Relaxed structures: Pnma LaCrO3(100) on Pnma LaGaO3(100)

1 cell of LaCrO3(100) on 1 of LaGaO3(100), with [001] along [001]; the film is strained by +0.4% and +0.0% in the plane and +0.0% along its normal. The learned potential PET-MAD placed the film on the substrate, for up to three pairs of terminations. DFT then relaxed up to 6 Å on each side of the interface, with the rest of the substrate held and the rest of the film rigid, and the same atoms of each slab alone.

The interface (14 Cr, 14 Ga, 28 La and 84 O atoms), relaxed in r2SCAN+rVV10:
140
Lattice="5.5103 0 0 0 7.7711 0 0 0 51.2" pbc="T T F"
O 1.032 3.967 6.791
O 1.028 7.688 6.791
La 0.16 1.944 7.637
O 3.164 5.83 7.643
O 2.596 1.939 7.819
Ga 2.615 3.963 7.832
Ga 2.613 7.696 7.831
La 0.061 5.83 7.854
O 4.293 0.219 8.892
O 4.291 3.667 8.888
O 1.589 4.148 9.425
O 1.587 7.505 9.424
La 2.841 1.942 10.346
O 0.347 1.943 10.488
Ga 5.508 3.898 10.506
O 5.153 5.828 10.497
Ga 5.508 7.759 10.507
La 2.749 5.828 10.7
O 4.005 0.286 11.751
O 4.006 3.598 11.751
O 1.233 4.173 12.052
O 1.233 7.484 12.052
La 5.482 1.943 13.157
O 3.137 5.828 13.229
Ga 2.755 0 13.278
O 2.374 1.943 13.328
Ga 2.755 3.886 13.278
La 0.028 5.828 13.4
O 4.277 0.287 14.504
O 4.277 3.599 14.504
O 1.522 4.173 14.798
O 1.522 7.484 14.798
La 2.784 1.943 15.902
Ga 0 0 16.024
Ga 0 3.886 16.024
O 5.129 5.828 15.974
O 0.382 1.943 16.073
La 2.727 5.828 16.145
O 3.988 0.287 17.25
O 3.988 3.599 17.25
O 1.233 4.173 17.543
O 1.233 7.484 17.543
La 5.482 1.943 18.647
O 3.137 5.828 18.719
Ga 2.755 0 18.769
O 2.374 1.943 18.819
Ga 2.755 3.886 18.769
La 0.028 5.828 18.891
O 4.266 0.281 20.002
O 4.266 3.605 20.001
O 1.514 4.169 20.275
O 1.514 7.487 20.274
La 2.783 1.943 21.4
Ga 0.004 0.002 21.509
Ga 0.003 3.884 21.508
O 5.142 5.829 21.468
O 0.374 1.943 21.551
La 2.732 5.829 21.62
O 4.007 0.28 22.745
O 4.006 3.606 22.744
O 1.251 4.165 23.01
O 1.252 7.492 23.009
La 5.486 1.943 24.148
Ga 2.758 0.001 24.243
Ga 2.758 3.886 24.243
O 3.128 5.829 24.207
O 2.387 1.943 24.29
La 0.032 5.829 24.364
O 4.265 0.281 25.48
O 4.266 3.606 25.48
O 1.516 4.166 25.748
O 1.514 7.492 25.747
La 2.784 1.943 26.878
O 5.147 5.829 26.942
Cr 0.001 0 26.988
O 0.369 1.944 27.021
Cr 0.001 3.886 26.989
La 2.731 5.829 27.096
O 4.001 0.277 28.215
O 4 3.61 28.215
O 1.247 4.161 28.485
O 1.249 7.498 28.484
La 5.489 1.944 29.605
Cr 2.759 0 29.716
Cr 2.759 3.887 29.716
O 3.125 5.829 29.675
O 2.393 1.944 29.757
La 0.03 5.83 29.828
O 4.275 0.276 30.941
O 4.275 3.611 30.94
O 1.518 4.162 31.218
O 1.518 7.497 31.217
La 2.779 1.944 32.331
Cr 0.002 0.001 32.443
Cr 0.001 3.887 32.443
O 5.143 5.829 32.399
O 0.371 1.944 32.487
La 2.734 5.83 32.555
O 3.992 0.267 33.666
O 3.989 3.622 33.665
O 1.233 4.153 33.955
O 1.237 7.506 33.953
La 5.49 1.944 35.065
O 3.126 5.83 35.134
Cr 2.757 0.001 35.177
O 2.388 1.944 35.219
Cr 2.757 3.887 35.176
La 0.024 5.83 35.288
O 4.278 0.268 36.399
O 4.279 3.62 36.398
O 1.525 4.152 36.691
O 1.522 7.508 36.687
La 2.779 1.944 37.799
Cr 0.002 0.001 37.911
Cr 0.001 3.887 37.911
O 5.143 5.829 37.867
O 0.371 1.944 37.955
La 2.734 5.83 38.023
O 3.992 0.267 39.133
O 3.989 3.622 39.133
O 1.252 4.17 39.439
O 1.256 7.488 39.436
La 5.509 1.944 40.488
Cr 2.755 0.012 40.681
O 2.405 1.943 40.678
Cr 2.755 3.877 40.68
O 3.1 5.83 40.71
La 0.085 5.83 40.833
O 4.345 0.267 41.761
O 4.343 3.617 41.762
O 1.54 4.098 42.295
O 1.538 7.561 42.296
La 2.817 1.946 43.335
Cr 5.373 0.079 43.354
Cr 5.372 3.812 43.354
O 5.355 5.827 43.364
O 0.41 1.945 43.547
La 2.916 5.831 43.544
O 3.788 0.082 44.395
O 3.786 3.805 44.395

The strained slab of Pnma LaCrO3(100) alone (14 Cr, 14 La and 42 O atoms), relaxed in r2SCAN+rVV10:
70
Lattice="5.5103 0 0 0 7.7711 0 0 0 32" pbc="T T F"
O 1.797 3.968 6.846
O 1.801 7.689 6.847
La 2.656 1.942 7.704
O 5.247 5.829 7.72
Cr 0.179 3.933 7.841
Cr 0.181 7.724 7.84
O 0.233 1.942 7.859
La 2.749 5.829 7.898
O 3.978 0.207 8.949
O 3.978 3.68 8.945
O 1.146 4.129 9.427
O 1.147 7.529 9.426
La 5.441 1.943 10.38
Cr 2.762 0 10.519
O 2.414 1.944 10.502
Cr 2.76 3.888 10.52
O 3.082 5.829 10.507
La 5.491 5.83 10.684
O 4.283 0.267 11.737
O 4.283 3.62 11.735
O 1.551 4.137 12.067
O 1.551 7.524 12.067
La 2.783 1.944 13.149
O 5.147 5.83 13.217
Cr 0.006 0.001 13.261
O 0.374 1.945 13.306
Cr 0.004 3.888 13.261
La 2.738 5.83 13.373
O 3.996 0.268 14.484
O 3.992 3.622 14.483
O 1.236 4.154 14.774
O 1.241 7.506 14.771
La 5.493 1.944 15.883
Cr 2.76 0.002 15.995
O 2.392 1.944 16.038
Cr 2.76 3.887 15.994
O 3.129 5.83 15.952
La 0.028 5.83 16.107
O 4.281 0.268 17.218
O 4.282 3.621 17.216
O 1.529 4.152 17.509
O 1.525 7.508 17.505
La 2.783 1.944 18.617
Cr 0.006 0.001 18.729
Cr 0.004 3.888 18.729
O 5.147 5.83 18.685
O 0.374 1.945 18.773
La 2.738 5.83 18.841
O 3.996 0.268 19.952
O 3.992 3.622 19.951
O 1.256 4.17 20.257
O 1.259 7.488 20.255
La 0.002 1.945 21.306
Cr 2.759 0.012 21.499
O 2.408 1.944 21.497
Cr 2.758 3.878 21.499
O 3.103 5.83 21.529
La 0.088 5.83 21.651
O 4.348 0.268 22.579
O 4.347 3.618 22.581
O 1.543 4.099 23.113
O 1.542 7.562 23.114
Cr 5.376 0.079 24.172
La 2.821 1.946 24.153
Cr 5.376 3.812 24.173
O 5.359 5.828 24.182
O 0.414 1.946 24.365
La 2.92 5.832 24.363
O 3.792 0.082 25.213
O 3.79 3.806 25.213

The interface (14 Cr, 14 Ga, 28 La and 84 O atoms), relaxed in r2SCAN+rVV10:
140
Lattice="5.5103 0 0 0 7.7711 0 0 0 51.2" pbc="T T F"
O 4.745 7.749 6.745
O 1.026 3.901 6.792
O 2.537 1.768 7.699
O 2.949 5.832 7.738
Ga 3.117 7.728 7.727
La 0.128 1.846 7.774
Ga 2.582 3.889 7.811
La 0.034 5.755 7.828
O 4.255 3.638 8.756
O 1.3 7.517 9.127
O 4.018 0.18 9.349
O 1.591 4.049 9.44
La 2.779 1.924 10.433
O 0.307 1.94 10.524
O 5.134 5.769 10.471
Ga 5.49 7.729 10.543
Ga 0.008 3.883 10.553
La 2.716 5.895 10.587
O 3.98 3.593 11.725
O 4.046 0.281 11.874
O 1.233 4.173 12.053
O 1.233 7.484 12.053
La 5.482 1.943 13.158
O 3.137 5.828 13.23
Ga 2.755 0 13.279
O 2.374 1.943 13.329
Ga 2.755 3.886 13.279
La 0.028 5.828 13.401
O 4.277 0.287 14.505
O 4.277 3.599 14.505
O 1.522 4.173 14.799
O 1.522 7.484 14.799
La 2.784 1.943 15.903
Ga 0 0 16.025
Ga 0 3.886 16.025
O 5.129 5.828 15.975
O 0.382 1.943 16.074
La 2.727 5.828 16.146
O 3.988 0.287 17.251
O 3.988 3.599 17.251
O 1.233 4.173 17.544
O 1.233 7.484 17.544
La 5.482 1.943 18.648
O 3.137 5.828 18.72
Ga 2.755 0 18.77
O 2.374 1.943 18.82
Ga 2.755 3.886 18.77
La 0.028 5.828 18.892
O 4.265 0.28 20.004
O 4.264 3.604 20.005
O 1.512 4.17 20.273
O 1.513 7.486 20.274
La 2.783 1.942 21.404
Ga 0.004 0.003 21.509
Ga 0.004 3.882 21.509
O 5.141 5.828 21.471
O 0.376 1.942 21.55
La 2.732 5.828 21.619
O 4.011 0.281 22.75
O 4.013 3.603 22.752
O 1.258 4.165 23.004
O 1.255 7.49 23.006
Ga 2.757 0 24.244
La 5.485 1.942 24.154
Ga 2.757 3.884 24.244
O 3.129 5.827 24.208
O 2.385 1.942 24.29
La 0.032 5.827 24.359
O 4.258 0.28 25.487
O 4.256 3.602 25.489
O 1.506 4.168 25.739
O 1.508 7.486 25.741
La 2.784 1.941 26.884
O 5.144 5.827 26.944
O 0.371 1.941 27.018
Cr 0.002 3.884 26.989
Cr 0.001 7.768 26.989
La 2.73 5.826 27.09
O 4.006 0.276 28.22
O 4.008 3.604 28.223
O 1.256 4.161 28.476
O 1.254 7.492 28.478
La 5.489 1.94 29.608
Cr 2.761 3.883 29.715
O 3.128 5.826 29.676
Cr 2.761 7.767 29.715
O 2.392 1.941 29.754
La 0.032 5.825 29.823
O 4.272 0.274 30.942
O 4.272 3.605 30.945
O 1.514 4.159 31.212
O 1.515 7.492 31.214
La 2.778 1.94 32.33
Cr 0.001 3.883 32.442
O 5.142 5.826 32.398
Cr -0.001 7.768 32.442
O 0.37 1.939 32.486
La 2.733 5.825 32.554
O 3.987 0.262 33.664
O 3.991 3.617 33.665
O 1.236 4.149 33.952
O 1.232 7.502 33.955
La 5.489 1.94 35.064
O 3.125 5.825 35.133
O 2.387 1.94 35.219
Cr 2.756 3.882 35.176
Cr 2.756 7.768 35.175
La 0.023 5.825 35.288
O 4.278 0.264 36.397
O 4.277 3.616 36.399
O 1.521 4.147 36.686
O 1.524 7.503 36.69
La 2.778 1.94 37.798
Cr 0.001 3.883 37.91
O 5.142 5.826 37.866
Cr -0.001 7.768 37.91
O 0.37 1.939 37.954
La 2.733 5.825 38.022
O 3.987 0.262 39.132
O 3.991 3.617 39.133
O 1.292 7.488 39.313
O 1.229 4.172 39.464
Cr 2.734 0.035 40.645
La 5.473 1.868 40.604
Cr 2.766 3.885 40.634
O 2.386 1.998 40.7
La 0.024 5.843 40.746
O 3.058 5.827 40.673
O 4.348 3.714 41.747
O 1.256 7.594 41.834
O 4.051 0.253 42.06
O 1.504 4.12 42.435
La 2.791 2.01 43.361
Cr 5.338 3.875 43.375
La 2.886 5.917 43.41
Cr 0.363 0.037 43.461
O 0.192 1.931 43.454
O 5.294 5.997 43.481
O 1.992 0.014 44.44
O 3.782 3.866 44.395

The strained slab of Pnma LaCrO3(100) alone (14 Cr, 14 La and 42 O atoms), relaxed in r2SCAN+rVV10:
70
Lattice="5.5103 0 0 0 7.7711 0 0 0 32" pbc="T T F"
O 3.703 7.755 6.826
O 1.832 3.878 6.865
La 2.724 1.841 7.809
O 0.209 1.864 7.801
Cr 0.213 3.832 7.849
La 2.824 5.733 7.836
O 5.337 5.746 7.777
Cr 5.329 7.697 7.811
O 3.97 3.637 8.923
O 1.522 7.525 8.986
O 4.359 0.113 9.376
O 1.135 4.026 9.466
La 0.013 1.918 10.48
O 2.47 1.902 10.508
Cr 2.786 3.857 10.52
O 3.095 5.787 10.5
Cr 2.788 7.722 10.518
La 0.025 5.846 10.58
O 4.322 3.616 11.714
O 4.146 0.265 11.892
O 1.398 7.508 11.891
O 1.586 4.106 12.08
La 2.781 1.94 13.142
O 5.145 5.826 13.21
O 0.373 1.939 13.298
Cr 0.004 3.883 13.254
Cr 0.003 7.768 13.254
La 2.736 5.825 13.366
O 3.99 0.262 14.476
O 3.994 3.617 14.477
O 1.239 4.149 14.764
O 1.235 7.502 14.766
La 5.492 1.94 15.876
O 3.128 5.825 15.945
O 2.39 1.94 16.03
Cr 2.759 3.882 15.988
Cr 2.759 7.768 15.987
La 0.026 5.825 16.099
O 4.281 0.264 17.209
O 4.28 3.616 17.21
O 1.524 4.147 17.498
O 1.527 7.503 17.502
La 2.781 1.94 18.61
Cr 0.004 3.883 18.722
O 5.145 5.826 18.678
Cr 0.003 7.768 18.722
O 0.373 1.939 18.766
La 2.736 5.825 18.834
O 3.99 0.262 19.944
O 3.994 3.617 19.945
O 1.295 7.488 20.125
O 1.232 4.172 20.275
La 5.476 1.868 21.416
Cr 2.769 3.885 21.446
Cr 2.737 0.035 21.457
O 2.389 1.998 21.512
O 3.061 5.827 21.485
La 0.026 5.843 21.558
O 4.351 3.714 22.559
O 1.26 7.594 22.646
O 4.054 0.253 22.872
O 1.507 4.12 23.247
La 2.794 2.01 24.173
Cr 5.341 3.875 24.187
La 2.889 5.917 24.222
Cr 0.366 0.037 24.273
O 0.195 1.931 24.266
O 5.297 5.997 24.293
O 3.785 3.866 25.206
O 1.995 0.014 25.252

The interface (14 Cr, 14 Ga, 28 La and 84 O atoms), relaxed in r2SCAN+rVV10:
140
Lattice="5.5103 0 0 0 7.7711 0 0 0 51.2" pbc="T T F"
O 1.026 3.901 6.823
O 4.745 7.749 6.777
O 2.537 1.768 7.73
La 0.128 1.846 7.805
Ga 2.582 3.889 7.842
O 2.949 5.832 7.769
Ga 3.117 7.728 7.758
La 0.034 5.755 7.859
O 4.255 3.638 8.787
O 1.3 7.517 9.159
O 4.018 0.18 9.38
O 1.591 4.049 9.471
La 2.779 1.924 10.464
O 5.134 5.769 10.502
O 0.307 1.94 10.556
Ga 0.008 3.883 10.585
La 2.716 5.895 10.618
Ga 5.49 7.729 10.574
O 3.98 3.593 11.756
O 4.046 0.281 11.905
O 1.233 4.173 12.084
O 1.233 7.484 12.084
La 5.482 1.943 13.189
Ga 2.755 0 13.31
Ga 2.755 3.886 13.31
O 3.137 5.828 13.261
O 2.374 1.943 13.36
La 0.028 5.828 13.432
O 4.277 0.287 14.537
O 4.277 3.599 14.537
O 1.522 4.173 14.83
O 1.522 7.484 14.83
La 2.784 1.943 15.934
O 5.129 5.828 16.006
Ga 0 0 16.056
O 0.382 1.943 16.106
Ga 0 3.886 16.056
La 2.727 5.828 16.178
O 3.988 0.287 17.282
O 3.988 3.599 17.282
O 1.233 4.173 17.575
O 1.233 7.484 17.575
La 5.482 1.943 18.68
Ga 2.755 0 18.801
Ga 2.755 3.886 18.801
O 3.137 5.828 18.752
O 2.374 1.943 18.851
La 0.028 5.828 18.923
O 4.244 0.283 20.064
O 4.245 3.603 20.062
O 1.496 4.18 20.279
O 1.495 7.478 20.278
Ga 0.016 0.015 21.538
La 2.789 1.943 21.462
Ga 0.016 3.872 21.538
O 5.139 5.829 21.52
O 0.394 1.944 21.573
La 2.734 5.829 21.62
O 4.077 0.295 22.848
O 4.075 3.593 22.845
O 1.316 4.179 22.97
O 1.319 7.48 22.968
Ga 2.748 0.018 24.27
O 2.365 1.945 24.301
La 5.481 1.944 24.255
Ga 2.748 3.872 24.27
La 0.034 5.83 24.309
O 3.137 5.831 24.264
O 4.141 0.295 25.636
O 4.146 3.595 25.632
O 1.394 4.195 25.648
O 1.39 7.466 25.644
Cr 0.025 0.016 27.009
O 0.403 1.946 26.987
La 2.801 1.947 27.031
Cr 0.024 3.877 27.009
La 2.739 5.832 26.985
O 5.15 5.832 27.02
O 1.445 4.177 28.318
O 1.448 7.487 28.315
O 4.195 0.298 28.426
O 4.192 3.594 28.423
Cr 2.753 0.016 29.734
O 2.378 1.947 29.711
Cr 2.752 3.879 29.734
La 0.035 5.833 29.657
La 5.487 1.947 29.801
O 3.133 5.832 29.75
O 1.279 4.18 30.991
O 1.278 7.485 30.989
O 4.039 0.282 31.203
O 4.04 3.612 31.201
La 2.752 5.833 32.345
O 0.388 1.947 32.413
Cr 0.02 0.005 32.457
Cr 0.018 3.89 32.457
O 5.16 5.833 32.502
La 2.797 1.948 32.569
O 1.539 4.156 33.68
O 1.543 7.51 33.679
O 4.298 0.271 33.97
O 4.294 3.623 33.967
O 2.406 1.947 35.148
La 0.042 5.833 35.079
Cr 2.775 0.004 35.19
Cr 2.775 3.89 35.191
O 3.143 5.832 35.234
La 5.507 1.948 35.303
O 1.254 4.157 36.414
O 1.252 7.509 36.412
O 4.006 0.269 36.705
O 4.01 3.625 36.701
La 2.752 5.833 37.813
Cr 0.02 0.005 37.925
O 0.388 1.947 37.881
Cr 0.018 3.89 37.925
La 2.797 1.948 38.037
O 5.16 5.833 37.969
O 1.539 4.156 39.148
O 1.543 7.51 39.147
O 4.279 0.287 39.453
O 4.275 3.606 39.451
La 0.022 5.833 40.502
O 2.432 1.948 40.724
Cr 2.776 3.901 40.695
O 3.127 5.832 40.692
Cr 2.777 7.766 40.695
La 5.447 1.947 40.847
O 1.187 4.156 41.775
O 1.188 7.506 41.776
O 3.992 0.216 42.309
O 3.993 3.679 42.31
La 2.714 5.835 43.349
O 0.176 1.945 43.378
Cr 0.159 3.967 43.368
Cr 0.159 7.7 43.369
La 2.615 1.949 43.559
O 5.121 5.834 43.561
O 1.743 3.971 44.41
O 1.745 7.694 44.409
